Relaxed crystal structures

Ba3MoO6 (P-1), relaxed in r2SCAN:
{"group": "P-1", "cell": {"a": 6.194, "b": 6.234, "c": 12.091, "alpha": 61.23, "beta": 91.38, "gamma": 121.41}, "sites": [["Mo", "1a", 0, 0, 0], ["Mo", "1b", 0, 0, 0.5], ["Ba", "2i", 0.5078, -0.0045, 0.2791], ["Ba", "2i", 0.2717, 0.542, 0.0969], ["Ba", "2i", 0.7736, 0.5646, 0.3548], ["O", "2i", 0.2168, 0.0488, 0.1153], ["O", "2i", 0.7345, 0.9592, 0.105], ["O", "2i", 0.8248, 0.5698, 0.1085], ["O", "2i", 0.0543, -0.0744, 0.6695], ["O", "2i", 0.2436, 0.9206, 0.4699], ["O", "2i", 0.7117, 0.5764, 0.583]]}

Sr3MoO6 (P21/c), relaxed in PBEsol:
{"group": "P2_1/n", "cell": {"a": 5.769, "b": 6.038, "c": 8.284, "beta": 89.92}, "sites": [["Mo", "2a", 0, 0, 0], ["Sr", "2d", 0, 0, 0.5], ["Sr", "4e", 0.5152, 0.9458, 0.245], ["O", "4e", 0.1045, 0.0477, 0.2179], ["O", "4e", 0.7291, 0.1733, 0.046], ["O", "4e", 0.1663, 0.264, 0.9339]]}

Sr3MoO6 (R-3), relaxed in PBEsol:
{"group": "R-3", "cell": {"a": 9.755, "c": 11.387}, "sites": [["Mo", "3a", 0, 0, 0], ["Mo", "3b", 0, 0, 0.5], ["Sr", "18f", 0.0415, 0.2698, 0.2048], ["O", "18f", 0.026, 0.1775, 0.4066], ["O", "18f", 0.1718, 0.1456, 0.0991]]}
